Relaxed point defects in Sr3Al2N4 (Pnna)

Each is one defect in a periodic cell, named by the atoms that it adds and removes. Nearby atoms may have rearranged, and its site needn't be the most stable one. Unless it was free, the lattice is the bulk crystal's, which may come from another functional.

One interstitial Sr atom (Al16N32Sr25, charge +1, atomic moments summing to 0.4 μB), loosely relaxed in r2SCAN+rVV10:
73
Lattice="-5.8941 0 -9.5212 -5.8941 0 9.5212 -5.8941 9.9495 0" pbc="T T T"
Sr -9.3 6.262 -8.754
Sr -10.901 8.696 -8.509
N -6.524 1.469 -8.19
N -8.646 4.018 -7.968
Al -7.841 2.531 -7.129
Al -7.404 5.021 -6.883
N -12.094 9.032 -6.192
N -6.737 3.565 -5.925
N -8.068 6.476 -5.92
Sr -10.363 5.095 -5.725
Sr -5.194 1.631 -5.495
Sr -9.614 8.407 -5.497
Sr -8.184 1.608 -3.944
Sr -7.403 5.018 -3.853
Sr -12.508 8.531 -3.828
N -9.71 3.583 -3.638
N -11.063 6.514 -3.544
N -5.812 0.998 -3.087
N -14.887 9.009 -3.131
N -8.996 9.037 -3.089
Al -10.366 5.026 -2.633
Al -4.948 2.528 -2.364
Al -10.814 2.552 -2.43
Al -9.859 7.508 -2.367
Al -10.353 0.044 -2.218
Al -4.457 0.042 -2.118
N -11.73 4.062 -1.699
N -5.783 4.068 -1.632
N -9.022 5.967 -1.635
N -9.528 1.527 -1.394
N -3.799 1.512 -1.15
N -11.005 8.523 -1.147
Sr -12.493 6.556 -0.966
Sr -7.405 0.009 -0.886
Sr -1.511 0.073 -0.886
Sr -8.172 3.591 -0.809
Sr -6.631 6.446 -0.814
Sr -5.188 3.325 0.777
Sr -11.404 3.781 0.776
Sr -9.621 6.713 0.773
Sr -4.458 0.046 0.99
Sr -9.805 1.342 1.012
N -6.824 1.453 1.199
N -7.992 8.587 1.206
N -14.185 8.57 1.335
N -12.06 6.025 1.552
N -9.012 3.762 1.726
N -5.799 6.279 1.725
Al -7.402 0.013 2.269
Al -1.516 0.079 2.27
Al -7.403 5.019 2.282
Al -12.864 7.51 2.391
Al -7.782 2.534 2.507
Al -7.029 7.505 2.509
N -2.915 1.056 3.082
N -11.896 8.987 3.081
N -8.609 1.009 3.33
N -6.573 3.671 3.342
N -8.232 6.365 3.348
Sr -10.339 4.948 3.799
Sr -5.209 1.651 4.015
Sr -9.598 8.392 4.006
Sr -7.402 5.014 5.49
Sr -12.52 8.429 5.576
Sr -8.2 1.502 5.697
N -11.003 6.452 5.893
N -9.64 3.523 5.977
N -5.823 1.03 6.399
Al -10.335 5.01 6.89
Al -9.889 7.485 7.089
N -8.966 5.976 7.817
N -11.168 8.509 8.132
Sr -8.204 3.476 8.56

One interstitial Al atom (Al17N32Sr24, charge +3), relaxed in r2SCAN+rVV10:
73
Lattice="-5.8941 0 -9.5212 -5.8941 0 9.5212 -5.8941 9.9495 0" pbc="T T T"
Sr -9.514 6.479 -8.764
N -6.875 1.398 -8.475
N -8.587 3.688 -8.074
Al -7.305 4.903 -7.043
Al -7.64 2.473 -6.918
N -12.038 9.066 -6.296
N -8.17 6.267 -6.121
N -6.548 3.494 -5.942
Sr -10.308 4.89 -5.696
Sr -9.618 8.258 -5.541
Sr -5.114 1.459 -5.329
Sr -8.185 1.481 -3.925
Sr -7.332 5.026 -3.892
Sr -12.47 8.439 -3.833
N -10.902 6.488 -3.65
N -9.538 3.521 -3.564
N -14.859 9.05 -3.174
N -9.005 9.141 -3.115
N -5.797 1.072 -2.879
Al -10.23 5.035 -2.643
Al -10.768 2.524 -2.427
Al -9.807 7.529 -2.403
Al -10.327 0.034 -2.187
Al -4.911 2.589 -2.246
Al -4.427 0.065 -2.036
N -11.557 4.092 -1.661
N -8.867 6.014 -1.719
N -5.723 4.133 -1.564
N -9.662 1.484 -1.191
N -11.015 8.49 -1.227
Sr -7.332 9.773 -1.02
Sr -7.438 0.04 -0.859
Sr -8.135 3.457 -0.943
N -3.724 1.499 -0.814
Sr -12.43 6.546 -0.787
Sr -6.56 6.517 -0.726
Sr -11.035 3.287 0.699
Al -2.834 1.826 0.767
Sr -5.343 3.441 0.839
Sr -9.476 6.376 0.756
Sr -16.253 9.887 0.933
Sr -10.622 9.483 1.046
N -8.038 8.389 1.168
N -13.976 8.453 1.211
N -6.667 1.37 1.281
N -8.649 4.004 1.507
N -11.873 5.924 1.621
N -5.938 5.946 1.722
Al -7.447 9.859 2.118
Al -13.368 9.906 2.237
Al -7.881 2.454 2.322
Al -12.863 7.398 2.405
Al -6.908 7.435 2.442
Al -7.352 4.947 2.56
N -2.997 1.048 2.743
N -8.843 0.974 3.073
N -12.049 8.919 3.228
N -8.083 6.379 3.529
N -6.754 3.469 3.557
Sr -10.222 4.853 3.814
Sr -5.253 1.486 3.875
Sr -9.63 8.212 4.041
Sr -8.065 1.578 5.447
Sr -7.302 5.085 5.577
Sr -12.5 8.418 5.63
N -10.904 6.461 5.863
N -9.56 3.476 6.115
N -5.771 0.992 6.367
Al -10.286 5.042 6.92
Al -9.799 7.508 7.112
N -8.882 6.006 7.824
Sr -8.039 3.692 8.329
N -10.987 8.486 8.275

One interstitial Al atom (Al17N32Sr24, charge +2, atomic moments summing to 0.4 μB), loosely relaxed in r2SCAN+rVV10:
73
Lattice="-5.8941 0 -9.5212 -5.8941 0 9.5212 -5.8941 9.9495 0" pbc="T T T"
Sr -9.588 6.546 -8.725
N -7.008 1.383 -8.403
N -8.691 3.653 -8.011
Al -7.359 4.881 -7.084
Al -7.738 2.404 -6.814
N -11.82 8.928 -6.488
N -8.189 6.282 -6.171
N -8.435 0.864 -6.025
N -6.559 3.538 -6.011
Sr -10.366 4.951 -5.701
Sr -9.524 8.316 -5.524
Sr -5.152 1.494 -5.44
Sr -12.437 8.492 -3.962
Sr -7.378 5.018 -3.936
Sr -8.122 1.538 -3.702
N -9.586 3.556 -3.586
N -10.93 6.504 -3.619
N -8.911 9.069 -3.085
N -5.681 1.03 -3.015
N -14.788 9.012 -3.036
Al -10.269 5.032 -2.63
Al -10.788 2.526 -2.45
Al -9.802 7.516 -2.39
Al -4.859 2.571 -2.345
Al -10.316 0.029 -2.159
Al -4.352 0.063 -2.104
N -11.611 4.076 -1.684
N -5.79 4.062 -1.667
N -8.921 5.984 -1.667
N -10.999 8.528 -1.254
N -9.699 1.51 -1.179
N -3.602 1.561 -1.056
Sr -7.4 0.015 -0.872
Sr -12.474 6.611 -0.859
Sr -7.342 9.729 -0.939
Sr -8.195 3.463 -0.841
Sr -6.565 6.471 -0.848
Al -2.91 1.86 0.669
Sr -11.144 3.292 0.72
Sr -5.386 3.422 0.795
Sr -9.507 6.383 0.788
Sr -16.206 9.905 0.949
Sr -10.599 9.486 1.008
N -6.756 1.396 1.217
N -13.955 8.47 1.176
N -8.156 8.429 1.285
N -11.943 5.894 1.521
N -8.773 3.969 1.607
N -6.054 5.875 1.583
Al -7.405 9.842 2.244
Al -13.329 9.909 2.22
Al -12.854 7.385 2.342
Al -7.903 2.436 2.365
Al -6.893 7.402 2.365
Al -7.398 4.921 2.55
N -8.786 0.923 3.146
N -11.984 8.896 3.157
N -6.724 3.464 3.535
N -8.045 6.388 3.541
Sr -5.081 1.531 3.831
Sr -10.288 4.93 3.806
Sr -9.535 8.317 4.081
Sr -8.039 1.598 5.495
Sr -7.331 5.08 5.566
Sr -12.444 8.476 5.59
N -10.948 6.493 5.914
N -9.549 3.547 6.037
N -5.701 0.969 6.3
Al -10.325 5.038 6.901
Al -9.811 7.507 7.167
N -8.973 5.986 7.898
Sr -8.074 3.755 8.338
N -11.01 8.499 8.317

N in place of one Sr atom (Al16N33Sr23, charge +1), loosely relaxed in r2SCAN+rVV10:
72
Lattice="-5.8941 0 -9.5212 -5.8941 0 9.5212 -5.8941 9.9495 0" pbc="T T T"
Sr -9.606 6.773 -8.829
N -6.853 1.527 -8.385
N -8.721 4.122 -7.905
Al -7.935 2.548 -7.171
Al -7.359 5.009 -6.916
N -12.105 9.062 -6.215
N -6.723 3.478 -5.972
N -7.977 6.476 -5.901
Sr -9.601 8.499 -5.797
Sr -5.163 1.469 -5.669
Sr -10.276 5.03 -5.688
Sr -8.064 1.498 -4.149
Sr -12.467 8.341 -3.888
Sr -7.269 4.853 -3.833
N -10.983 6.332 -3.528
N -9.473 3.41 -3.304
N -9.056 8.979 -3.262
N -5.812 0.989 -3.122
N -14.878 9.09 -3.133
Al -10.966 2.655 -2.55
Al -10.221 4.988 -2.493
Al -4.886 2.472 -2.359
Al -9.838 7.457 -2.433
Al -10.335 9.94 -2.223
N -5.73 4.031 -1.586
N -8.878 5.974 -1.637
N -11.612 4.023 -1.535
N -11.028 8.465 -1.275
N -3.711 1.414 -1.237
Sr -13.218 9.808 -0.895
Sr -8.043 3.382 -0.796
Sr -7.323 9.881 -0.824
Sr -12.457 6.493 -0.708
Sr -6.585 6.465 -0.75
N -9.725 1.276 -0.303
N -10.297 0.567 0.391
Sr -9.497 6.491 0.805
Sr -11.126 3.415 0.95
Sr -5.162 3.455 0.867
Sr -10.315 9.941 0.869
N -6.732 1.455 1.121
N -13.727 8.411 1.126
N -8.091 8.494 1.257
N -8.65 4.013 1.589
N -11.809 5.898 1.709
N -5.962 6.016 1.712
Al -13.274 9.929 2.128
Al -1.515 0.049 2.169
Al -7.807 2.481 2.377
Al -12.689 7.449 2.392
Al -6.92 7.507 2.448
Al -7.318 4.99 2.589
N -2.966 1.031 3.032
N -8.606 0.966 3.199
N -11.895 9.005 3.171
N -6.596 3.516 3.52
N -8.056 6.403 3.582
Sr -5.288 1.427 3.924
Sr -10.267 4.928 3.852
Sr -9.522 8.393 3.892
Sr -12.681 8.126 5.45
Sr -8.186 1.474 5.617
Sr -7.372 4.99 5.671
N -10.936 6.359 5.882
N -9.587 3.489 6.014
N -5.771 1.06 6.551
Al -10.26 4.955 6.952
Al -9.849 7.412 7.04
Al -10.502 9.766 7.143
N -8.906 5.989 7.849
N -11.148 8.382 8.084
Sr -8.142 3.373 8.761

N in place of one Sr atom (Al16N33Sr23, charge -1, atomic moments summing to 1.3 μB), loosely relaxed in r2SCAN+rVV10:
72
Lattice="-5.8941 0 -9.5212 -5.8941 0 9.5212 -5.8941 9.9495 0" pbc="T T T"
N -7.084 1.771 -8.697
N -6.115 1.005 -8.266
N -8.856 3.932 -7.7
Al -7.951 2.516 -6.974
Al -7.393 4.945 -6.969
N -11.832 8.751 -6.32
N -6.595 3.429 -6.076
N -7.887 6.406 -5.887
Sr -10.35 5.115 -5.843
Sr -5.044 1.52 -5.565
Sr -9.433 8.326 -5.48
Sr -8.076 1.463 -3.869
Sr -7.386 4.922 -3.86
Sr -12.411 8.342 -3.889
N -9.602 3.456 -3.613
N -10.911 6.398 -3.589
N -5.709 0.85 -3.155
N -14.768 8.894 -3.102
N -8.868 8.903 -3.088
Al -10.311 4.911 -2.613
Al -10.741 2.422 -2.426
Al -4.859 2.405 -2.425
Al -9.789 7.377 -2.354
Al -16.141 9.888 -2.214
Al -10.234 9.875 -2.183
N -11.667 3.913 -1.682
N -5.767 3.91 -1.692
N -8.914 5.838 -1.62
N -9.507 1.406 -1.301
N -3.655 1.425 -1.265
N -10.904 8.428 -1.165
Sr -7.32 9.821 -1.011
Sr -7.264 0.101 -0.865
Sr -8.132 3.432 -0.783
Sr -6.411 6.403 -0.787
Sr -12.793 6.704 -0.616
Sr -9.562 6.551 0.733
Sr -11.03 3.419 0.761
Sr -5.2 3.53 0.8
Sr -4.315 0.023 0.923
Sr -16.074 9.121 0.901
N -13.701 8.44 1.121
N -7.974 8.443 1.224
N -6.55 1.428 1.278
N -11.901 5.822 1.576
N -6.131 5.788 1.611
N -8.76 3.852 1.674
Al -13.118 9.866 2.195
Al -7.25 9.732 2.323
Al -7.803 2.367 2.418
Al -6.908 7.288 2.397
Al -12.7 7.385 2.369
Al -7.443 4.848 2.605
N -11.746 8.894 3.105
N -8.589 0.799 3.195
N -2.624 0.863 3.16
N -6.71 3.44 3.614
N -8.106 6.33 3.556
Sr -10.362 4.959 3.797
Sr -5.087 1.606 3.944
Sr -9.483 8.326 4.015
Sr -12.416 8.341 5.523
Sr -8.04 1.544 5.589
Sr -7.34 4.936 5.708
N -9.688 3.412 5.839
N -11.003 6.367 5.924
N -5.684 0.896 6.32
Al -10.314 4.883 6.839
Al -9.812 7.362 7.113
N -8.936 5.812 7.739
N -11.051 8.437 8.157
Sr -8.216 3.55 8.786

N in place of one Sr atom (Al16N33Sr23, charge -3), loosely relaxed in r2SCAN+rVV10:
72
Lattice="-5.8941 0 -9.5212 -5.8941 0 9.5212 -5.8941 9.9495 0" pbc="T T T"
Sr -9.749 7.076 -8.963
N -6.886 1.529 -8.333
N -8.721 4.093 -7.827
Al -7.866 2.573 -7.053
Al -7.346 5.065 -6.937
N -11.985 9.107 -6.298
N -6.741 3.582 -5.87
N -8.032 6.531 -5.891
Sr -10.255 5.088 -5.753
Sr -9.585 8.499 -5.646
Sr -5.223 1.648 -5.456
Sr -8.181 1.578 -3.861
Sr -7.343 4.994 -3.868
Sr -12.533 8.407 -3.92
N -9.648 3.584 -3.636
N -10.988 6.505 -3.614
N -9.027 9.058 -3.161
N -5.818 1.01 -3.072
N -14.903 9.006 -3.1
Al -10.322 5.035 -2.657
Al -10.776 2.565 -2.393
Al -9.873 7.512 -2.416
Al -4.901 2.524 -2.331
Al -4.464 0.042 -2.151
Al -10.344 0.031 -2.1
N -11.681 4.096 -1.746
N -8.981 5.997 -1.667
N -5.785 4.079 -1.634
N -9.445 1.56 -1.436
N -3.753 1.498 -1.169
N -11.037 8.501 -1.214
Sr -13.335 9.93 -0.866
Sr -7.373 9.779 -0.836
Sr -8.255 3.504 -0.742
Sr -12.477 6.421 -0.716
Sr -6.686 6.359 -0.724
N -16.776 9.094 -0.494
Sr -5.116 3.513 0.788
Sr -9.588 6.428 0.812
Sr -4.456 0.036 0.946
Sr -10.346 0.943 0.928
N -6.678 1.544 1.23
N -8.181 8.516 1.345
N -13.883 8.6 1.271
N -8.596 4.121 1.645
N -11.873 6.093 1.741
N -5.96 6.073 1.697
Al -7.37 0.111 2.242
Al -1.538 0.079 2.232
Al -7.769 2.607 2.426
Al -6.909 7.558 2.444
Al -12.793 7.567 2.452
Al -7.291 5.075 2.628
N -2.877 1.034 3.215
N -8.699 1.109 3.198
N -11.927 9.113 3.227
N -6.591 3.606 3.57
N -8 6.488 3.634
Sr -10.301 4.873 3.685
Sr -9.574 8.408 3.924
Sr -5.191 1.615 4.053
Sr -12.545 8.359 5.586
Sr -8.156 1.536 5.668
Sr -7.364 4.964 5.719
N -10.918 6.372 5.751
N -9.687 3.474 5.919
N -5.817 1.009 6.495
Al -10.286 4.969 6.879
Al -9.848 7.406 6.923
N -8.934 5.999 7.796
N -11.314 8.18 7.889
Sr -7.792 3.218 9.008

N in place of one Sr atom (Al16N33Sr23, charge -2, atomic moments summing to 0.7 μB), loosely relaxed in r2SCAN+rVV10:
72
Lattice="-5.8941 0 -9.5212 -5.8941 0 9.5212 -5.8941 9.9495 0" pbc="T T T"
N -7.125 1.807 -8.684
N -6.084 1.045 -8.125
N -8.92 3.885 -7.644
Al -13.08 9.746 -7.205
Al -7.939 2.443 -7.016
Al -7.435 4.898 -6.961
N -11.8 8.669 -6.328
N -6.649 3.417 -6.026
Sr -10.385 5.147 -5.857
N -7.915 6.393 -5.9
Sr -5.025 1.541 -5.628
Sr -9.419 8.335 -5.471
Sr -8.03 1.512 -3.884
Sr -7.409 4.936 -3.867
Sr -12.398 8.368 -3.913
N -9.599 3.478 -3.628
N -10.924 6.414 -3.572
N -5.674 0.834 -3.192
N -14.737 8.875 -3.068
N -8.84 8.886 -3.062
Al -10.334 4.914 -2.62
Al -10.73 2.426 -2.466
Al -4.854 2.402 -2.46
Al -9.792 7.379 -2.333
Al -16.111 9.894 -2.223
Al -10.21 9.875 -2.186
N -11.702 3.895 -1.747
N -5.798 3.89 -1.721
N -8.951 5.828 -1.592
N -9.5 1.427 -1.315
N -3.647 1.441 -1.302
N -10.901 8.444 -1.153
Sr -7.27 9.911 -0.959
Sr -7.227 0.108 -0.861
Sr -8.148 3.464 -0.764
Sr -6.45 6.454 -0.798
Sr -12.809 6.706 -0.629
Sr -11.048 3.296 0.686
Sr -5.221 3.548 0.775
Sr -9.609 6.572 0.755
Sr -4.21 0.094 0.925
Sr -16.068 9.218 0.909
N -13.703 8.441 1.113
N -7.95 8.449 1.21
N -6.513 1.419 1.297
N -11.956 5.776 1.553
N -6.192 5.752 1.575
N -8.787 3.794 1.708
Al -13.071 9.841 2.196
Al -7.784 2.343 2.44
Al -12.722 7.35 2.352
Al -6.92 7.273 2.376
Al -7.482 4.826 2.604
N -11.714 8.834 3.075
N -8.526 0.768 3.232
N -2.607 0.807 3.231
N -8.147 6.322 3.527
N -6.713 3.446 3.63
Sr -10.411 4.965 3.779
Sr -5.046 1.643 3.93
Sr -9.45 8.367 4.02
Sr -12.399 8.374 5.519
Sr -8.021 1.568 5.605
Sr -7.374 4.953 5.71
N -9.694 3.432 5.819
N -11.028 6.377 5.951
N -5.643 0.888 6.282
Al -10.333 4.883 6.845
Al -9.82 7.364 7.134
N -8.962 5.804 7.759
N -11.042 8.465 8.169
Sr -8.21 3.53 8.84

N in place of one Al atom (Al15N33Sr24, charge +2), loosely relaxed in r2SCAN+rVV10:
72
Lattice="-5.8941 0 -9.5212 -5.8941 0 9.5212 -5.8941 9.9495 0" pbc="T T T"
Sr -9.49 6.498 -8.728
N -6.802 1.454 -8.408
N -8.724 4 -7.928
Al -7.88 2.482 -7.158
Al -7.341 4.956 -6.987
N -11.933 9.043 -6.388
N -6.669 3.482 -5.982
N -8.022 6.411 -6.031
Sr -5.209 1.473 -5.601
Sr -10.294 4.989 -5.64
Sr -9.486 8.355 -5.587
Sr -8.196 1.585 -3.969
Sr -12.519 8.35 -3.985
Sr -7.379 5.084 -3.872
N -9.601 3.579 -3.474
N -10.977 6.502 -3.497
N -8.63 8.812 -3.258
N -14.885 9.034 -3.142
N -5.812 0.884 -2.87
Al -10.315 5.036 -2.505
Al -9.673 7.531 -2.524
Al -10.819 2.532 -2.359
Al -4.94 2.566 -2.385
Al -10.368 0.033 -2.183
N -4.992 0.285 -1.906
N -5.745 4.019 -1.573
N -11.705 4.062 -1.607
N -11.052 8.957 -1.572
N -9.032 6.033 -1.517
N -4.077 1.12 -1.355
N -9.67 1.489 -1.19
Sr -7.473 9.748 -0.999
Sr -7.58 0.03 -0.878
Sr -12.422 6.593 -0.863
Sr -8.15 3.434 -0.774
Sr -6.589 6.53 -0.813
Sr -11.092 3.392 0.801
Sr -5.255 3.503 0.924
Sr -9.475 6.415 0.93
Sr -16.308 9.901 0.909
Sr -10.364 9.923 0.998
N -6.694 1.467 1.186
N -13.909 8.485 1.152
N -8.103 8.476 1.235
N -11.89 5.923 1.561
N -6.002 5.966 1.625
N -8.723 4.025 1.665
Al -1.529 0.012 2.155
Al -13.267 9.948 2.154
Al -12.753 7.449 2.329
Al -7.849 2.49 2.385
Al -6.88 7.479 2.39
Al -7.341 4.99 2.603
N -11.86 8.988 3.045
N -8.739 0.952 3.116
N -2.874 0.976 3.132
N -6.634 3.522 3.515
N -8.003 6.436 3.598
Sr -10.289 4.921 3.891
Sr -9.493 8.392 3.946
Sr -5.241 1.55 3.971
Sr -12.296 8.384 5.48
Sr -8.21 1.335 5.59
Sr -7.321 4.881 5.694
N -10.937 6.382 5.986
N -9.573 3.433 6.083
N -5.812 1.017 6.403
Al -10.25 4.981 6.995
Al -9.803 7.474 7.146
N -8.875 5.944 7.895
N -10.996 8.491 8.305
Sr -8.103 3.336 8.724

N in place of one Al atom (Al15N33Sr24, charge -2), loosely relaxed in r2SCAN+rVV10:
72
Lattice="-5.8941 0 -9.5212 -5.8941 0 9.5212 -5.8941 9.9495 0" pbc="T T T"
Sr -9.561 6.593 -8.64
N -6.627 1.429 -8.255
N -8.735 3.968 -7.895
Al -7.836 2.45 -7.131
Al -7.405 4.94 -6.937
N -11.939 8.916 -6.343
N -8.074 6.432 -6.005
N -6.725 3.502 -5.923
Sr -10.363 4.983 -5.671
Sr -5.182 1.477 -5.604
Sr -9.635 8.287 -5.388
Sr -8.117 1.644 -3.954
Sr -12.484 8.468 -3.911
Sr -7.397 5.036 -3.821
N -9.621 3.572 -3.535
N -11.013 6.494 -3.515
N -5.758 0.967 -3.161
N -14.83 8.994 -3.058
N -8.916 8.97 -2.979
Al -10.353 5.012 -2.562
Al -10.82 2.518 -2.427
Al -4.927 2.518 -2.392
Al -9.863 7.494 -2.287
Al -10.333 0.036 -2.188
Al -4.402 0.043 -2.161
N -11.733 4.025 -1.67
N -5.855 4.049 -1.686
N -9.028 5.96 -1.567
N -9.687 1.502 -1.251
N -11.073 8.54 -1.209
N -3.846 1.506 -1.111
Sr -13.308 9.916 -0.982
Sr -1.434 0.104 -0.949
Sr -8.24 3.499 -0.755
Sr -12.521 6.572 -0.771
Sr -6.669 6.6 -0.735
N -7.134 1.789 0.69
Sr -11.113 3.452 0.772
Sr -5.249 3.457 0.78
Sr -9.569 6.515 0.89
Sr -10.255 9.838 0.926
Sr -10.179 0.118 0.962
N -13.799 8.501 1.128
N -8.023 8.47 1.181
N -8.877 4.222 1.571
N -11.953 5.874 1.602
N -6.019 5.888 1.648
N -6.38 1.376 1.657
Al -7.333 9.896 2.193
Al -12.752 7.418 2.37
Al -6.912 7.386 2.414
Al -13.306 9.849 2.385
Al -7.438 4.818 2.608
N -11.819 8.88 3.147
N -2.784 0.919 3.164
N -8.855 0.514 3.303
N -8.11 6.408 3.544
N -6.593 3.646 3.797
Sr -10.326 4.935 3.826
Sr -5.152 1.619 3.905
Sr -9.515 8.39 4.045
Sr -8.021 1.839 5.194
Sr -12.52 8.501 5.55
Sr -7.4 5.115 5.683
N -9.631 3.568 6.014
N -11.011 6.499 5.985
N -5.773 0.972 6.324
Al -10.372 5.019 6.958
Al -9.878 7.494 7.202
N -9.038 5.961 7.979
N -11.025 8.545 8.34
Sr -8.207 3.473 8.673

N in place of one Al atom (Al15N33Sr24, charge -4), loosely relaxed in r2SCAN+rVV10:
72
Lattice="-5.8941 0 -9.5212 -5.8941 0 9.5212 -5.8941 9.9495 0" pbc="T T T"
Sr -9.728 6.696 -8.796
N -6.387 1.439 -8.038
N -8.84 3.828 -7.844
Al -13.082 9.878 -7.271
Al -7.797 2.407 -7.087
Al -7.522 4.893 -7.016
N -11.802 8.745 -6.418
N -8.208 6.396 -6.191
N -6.79 3.577 -5.908
Sr -10.468 5.047 -5.72
Sr -5.005 1.84 -5.625
Sr -9.429 8.363 -5.53
Sr -8.161 1.685 -4.02
Sr -7.616 5.262 -3.864
Sr -12.314 8.552 -3.931
N -9.757 3.563 -3.662
N -11.117 6.4 -3.482
N -5.89 1.107 -3.407
Sr -3.192 0.756 -3.195
N -8.499 8.243 -3.132
N -14.67 8.892 -3.083
Al -10.475 4.913 -2.565
Al -10.795 2.423 -2.473
Al -5.205 2.61 -2.535
Al -9.875 7.396 -2.251
Al -15.994 9.903 -2.171
N -6.088 4.157 -1.852
N -11.816 3.853 -1.744
N -9.213 5.737 -1.42
N -9.592 1.499 -1.236
Sr -6.848 0.142 -1.028
N -4.265 1.951 -1.032
Sr -6.807 6.708 -0.987
N -10.964 8.313 -1.032
N -2.966 1.293 -0.942
Sr -12.611 6.532 -0.947
Sr -1.048 0.118 -0.776
Sr -8.228 3.5 -0.72
Sr -4.209 0.104 0.72
Sr -11.154 3.495 0.691
Sr -5.296 3.458 0.7
Sr -9.741 6.758 0.806
Sr -10.008 0.156 0.938
N -13.923 8.482 1.135
N -7.949 8.526 1.158
N -6.658 1.43 1.278
N -6.209 5.846 1.413
N -12.058 5.793 1.48
N -8.895 3.772 1.782
Al -12.83 7.359 2.222
Al -13.116 9.845 2.162
Al -6.934 7.367 2.278
Al -7.811 2.37 2.51
Al -7.511 4.897 2.47
N -11.739 8.766 2.931
N -2.724 0.859 3.159
N -8.527 0.779 3.287
N -6.619 3.561 3.439
N -8.191 6.371 3.391
Sr -10.488 5.12 3.789
Sr -5.215 1.594 3.909
Sr -9.408 8.451 3.967
Sr -12.262 8.582 5.418
Sr -7.488 4.657 5.595
N -9.808 3.532 5.858
N -10.98 6.523 5.902
N -5.523 0.836 6.274
Al -10.455 4.998 6.864
Al -9.783 7.425 7.136
N -9.102 5.847 7.912
N -10.795 8.466 8.388
Sr -8.242 3.551 8.759

N in place of one Al atom (Al15N33Sr24, charge +1, atomic moments summing to 0.6 μB), loosely relaxed in r2SCAN+rVV10:
72
Lattice="-5.8941 0 -9.5212 -5.8941 0 9.5212 -5.8941 9.9495 0" pbc="T T T"
Sr -9.5 6.497 -8.729
N -6.786 1.458 -8.403
N -8.732 3.99 -7.935
Al -7.876 2.481 -7.158
Al -7.351 4.951 -6.999
N -11.93 9.039 -6.394
N -6.671 3.49 -5.988
N -8.035 6.402 -6.05
Sr -5.203 1.478 -5.582
Sr -10.304 4.984 -5.645
Sr -9.481 8.337 -5.557
Sr -8.173 1.594 -3.956
Sr -12.48 8.391 -3.955
Sr -7.405 5.126 -3.872
N -9.596 3.58 -3.474
N -10.976 6.49 -3.523
N -8.586 8.75 -3.253
N -14.871 9.026 -3.138
N -5.794 0.88 -2.896
Al -10.325 5.04 -2.512
Al -9.727 7.571 -2.474
Al -10.817 2.529 -2.367
Al -4.942 2.545 -2.373
Al -10.344 0.031 -2.177
N -4.967 0.268 -1.882
N -11.722 4.05 -1.63
N -5.763 4.028 -1.581
N -9.068 6.028 -1.494
N -11.023 8.88 -1.533
N -4.017 1.163 -1.342
N -9.663 1.493 -1.19
Sr -7.483 9.744 -0.996
Sr -7.486 0.068 -0.883
Sr -12.424 6.61 -0.867
Sr -8.168 3.454 -0.785
Sr -6.606 6.54 -0.825
Sr -11.1 3.404 0.78
Sr -5.259 3.489 0.902
Sr -9.495 6.437 0.944
Sr -16.277 9.9 0.896
Sr -10.37 9.924 0.941
N -6.694 1.47 1.209
N -13.937 8.495 1.166
N -8.1 8.482 1.23
N -11.908 5.92 1.547
N -6.014 5.968 1.615
N -8.733 4.018 1.668
Al -1.523 0.014 2.151
Al -13.272 9.947 2.164
Al -12.767 7.448 2.319
Al -7.85 2.492 2.401
Al -6.887 7.48 2.388
Al -7.351 4.991 2.596
N -11.855 8.977 3.025
N -8.731 0.955 3.142
N -2.859 0.978 3.141
N -6.624 3.534 3.509
N -8.026 6.435 3.579
Sr -10.298 4.924 3.892
Sr -9.482 8.414 3.937
Sr -5.248 1.538 3.965
Sr -12.257 8.42 5.47
Sr -8.25 1.294 5.648
Sr -7.335 4.886 5.694
N -10.941 6.386 5.986
N -9.593 3.446 6.066
N -5.799 1.008 6.398
Al -10.263 4.974 6.992
Al -9.795 7.469 7.148
N -8.883 5.938 7.893
N -10.99 8.488 8.302
Sr -8.13 3.281 8.717

N in place of one Al atom (Al15N33Sr24, charge -1, atomic moments summing to 0.6 μB), loosely relaxed in r2SCAN+rVV10:
72
Lattice="-5.8941 0 -9.5212 -5.8941 0 9.5212 -5.8941 9.9495 0" pbc="T T T"
Sr -9.508 6.569 -8.663
N -6.651 1.431 -8.275
N -8.698 4.013 -7.93
Al -7.844 2.471 -7.161
Al -7.364 4.952 -6.939
N -11.998 8.957 -6.317
N -8.051 6.435 -5.995
N -6.721 3.494 -5.937
Sr -10.307 4.956 -5.663
Sr -5.23 1.455 -5.57
Sr -9.676 8.266 -5.4
Sr -8.142 1.609 -3.985
Sr -12.503 8.456 -3.894
Sr -7.359 5.035 -3.842
N -9.601 3.558 -3.506
N -10.999 6.492 -3.542
N -5.801 0.99 -3.116
N -14.859 9.017 -3.079
N -8.953 9.017 -3.015
Al -10.331 5.026 -2.576
Al -10.814 2.526 -2.391
Al -4.93 2.525 -2.357
Al -9.858 7.51 -2.312
Al -10.352 0.04 -2.166
Al -4.437 0.054 -2.144
N -11.686 4.048 -1.63
N -5.812 4.072 -1.639
N -8.987 5.987 -1.613
N -9.694 1.492 -1.189
N -11.08 8.527 -1.214
N -3.876 1.502 -1.069
Sr -13.342 9.893 -0.997
Sr -1.477 0.087 -0.947
Sr -8.225 3.542 -0.868
Sr -12.487 6.524 -0.755
Sr -6.635 6.58 -0.715
N -7.137 1.895 0.691
Sr -11.058 3.406 0.785
Sr -5.176 3.533 0.8
Sr -9.541 6.497 0.857
Sr -10.284 9.811 0.94
Sr -10.303 0.01 0.98
N -13.793 8.496 1.129
N -8.04 8.472 1.184
N -8.763 4.224 1.502
N -6.499 1.392 1.617
N -11.889 5.896 1.644
N -5.96 5.935 1.685
Al -7.386 9.919 2.19
Al -12.734 7.42 2.391
Al -6.918 7.411 2.428
Al -13.383 9.804 2.412
Al -7.379 4.848 2.6
N -2.852 0.959 3.114
N -11.869 8.943 3.17
N -8.921 0.529 3.271
N -8.105 6.393 3.537
N -6.552 3.625 3.744
Sr -10.29 4.918 3.826
Sr -5.184 1.585 3.951
Sr -9.545 8.364 4.031
Sr -8.073 1.749 5.242
Sr -12.533 8.473 5.583
Sr -7.365 5.075 5.672
N -9.623 3.543 6.026
N -10.985 6.484 5.957
N -5.796 0.993 6.372
Al -10.336 5.021 6.955
Al -9.872 7.496 7.181
N -8.995 5.974 7.946
N -11.033 8.527 8.329
Sr -8.171 3.451 8.656
